Relaxed crystal structures

Ir6Sn5B2 (P-62m), relaxed in r2SCAN+rVV10:
{"group": "P-62m", "cell": {"a": 6.622, "c": 5.598}, "sites": [["Ir", "6i", 0.2541, 0, 0.2455], ["Sn", "2c", "1/3", "2/3", 0], ["Sn", "3g", 0.5969, 0, 0.5], ["B", "1a", 0, 0, 0], ["B", "1b", 0, 0, 0.5]]}

ZrIr3B4 (P63/m), relaxed in r2SCAN+rVV10:
{"group": "P6_3/m", "cell": {"a": 7.564, "c": 3.524}, "sites": [["Zr", "2c", "1/3", "2/3", 0.25], ["Ir", "6h", 0.3301, 0.2564, 0.25], ["B", "6h", 0.603, 0.5525, 0.25], ["B", "2b", 0, 0, 0]]}

ThIr2PtB2 (Cmmm), relaxed in r2SCAN+rVV10:
{"group": "Cmmm", "cell": {"a": 5.484, "b": 9.372, "c": 3.278}, "sites": [["Th", "2a", 0, 0, 0], ["Pt", "2c", 0.5, 0, 0.5], ["Ir", "4f", 0.25, 0.25, 0.5], ["B", "4i", 0, 0.3266, 0]]}

ScIr3B4 (P63/m), relaxed in r2SCAN+rVV10:
{"group": "P6_3/m", "cell": {"a": 7.559, "c": 3.454}, "sites": [["Sc", "2c", "1/3", "2/3", 0.25], ["Ir", "6h", 0.3288, 0.2524, 0.25], ["B", "6h", 0.5984, 0.5482, 0.25], ["B", "2b", 0, 0, 0]]}

MgIr3B4 (P63/m), relaxed in r2SCAN+rVV10:
{"group": "P6_3/m", "cell": {"a": 7.527, "c": 3.427}, "sites": [["Mg", "2c", "1/3", "2/3", 0.25], ["Ir", "6h", 0.3272, 0.2508, 0.25], ["B", "6h", 0.5945, 0.5451, 0.25], ["B", "2b", 0, 0, 0]]}

CaIr3B4 (P63/m), relaxed in PBEsol:
{"group": "P6_3/m", "cell": {"a": 7.567, "c": 3.518}, "sites": [["Ca", "2c", "1/3", "2/3", 0.25], ["Ir", "6h", 0.3182, 0.2522, 0.25], ["B", "6h", 0.5995, 0.5509, 0.25], ["B", "2b", 0, 0, 0]]}

LuRuIr2B4 (P21/m), relaxed in PBEsol:
{"group": "P2_1/m", "cell": {"a": 7.51, "b": 3.521, "c": 7.526, "beta": 120.17}, "sites": [["Lu", "2e", 0.3368, 0.25, 0.6669], ["Ru", "2e", 0.3112, 0.25, 0.2466], ["Ir", "2e", 0.7481, 0.25, 0.0694], ["Ir", "2e", 0.9304, 0.25, 0.6798], ["B", "2e", 0.594, 0.25, 0.5483], ["B", "2e", 0.4478, 0.25, 0.052], ["B", "2e", 0.9508, 0.25, 0.4012], ["B", "2a", 0, 0, 0]]}

CaIr3B4 (P63/m), relaxed in r2SCAN+rVV10:
{"group": "P6_3/m", "cell": {"a": 7.606, "c": 3.517}, "sites": [["Ca", "2c", "1/3", "2/3", 0.25], ["Ir", "6h", 0.3198, 0.253, 0.25], ["B", "6h", 0.6002, 0.5512, 0.25], ["B", "2b", 0, 0, 0]]}

Ir3CdB4 (P63/m), relaxed in PBEsol:
{"group": "P6_3/m", "cell": {"a": 7.607, "c": 3.455}, "sites": [["Cd", "2c", "1/3", "2/3", 0.25], ["Ir", "6h", 0.328, 0.2489, 0.25], ["B", "6h", 0.5932, 0.5493, 0.25], ["B", "2b", 0, 0, 0]]}

Th2Ir6B3 (Pmm2), relaxed in PBEsol:
{"group": "Pmm2", "cell": {"a": 5.457, "b": 3.092, "c": 9.447}, "sites": [["Th", "1a", 0, 0, 0.003], ["Th", "1c", 0.5, 0, 0.4946], ["Ir", "1d", 0.5, 0.5, -0.0016], ["Ir", "1b", 0, 0.5, 0.4923], ["Ir", "2f", 0.2452, 0.5, 0.25], ["Ir", "2f", 0.2483, 0.5, 0.7476], ["B", "1a", 0, 0, 0.6432], ["B", "1c", 0.5, 0, 0.8318], ["B", "1c", 0.5, 0, 0.181]]}

UIr3B2 (P6/mmm), relaxed in r2SCAN+rVV10:
{"group": "P6/mmm", "cell": {"a": 5.398, "c": 3.189}, "sites": [["U", "1a", 0, 0, 0], ["Ir", "3g", 0.5, 0, 0.5], ["B", "2c", "1/3", "2/3", 0]]}
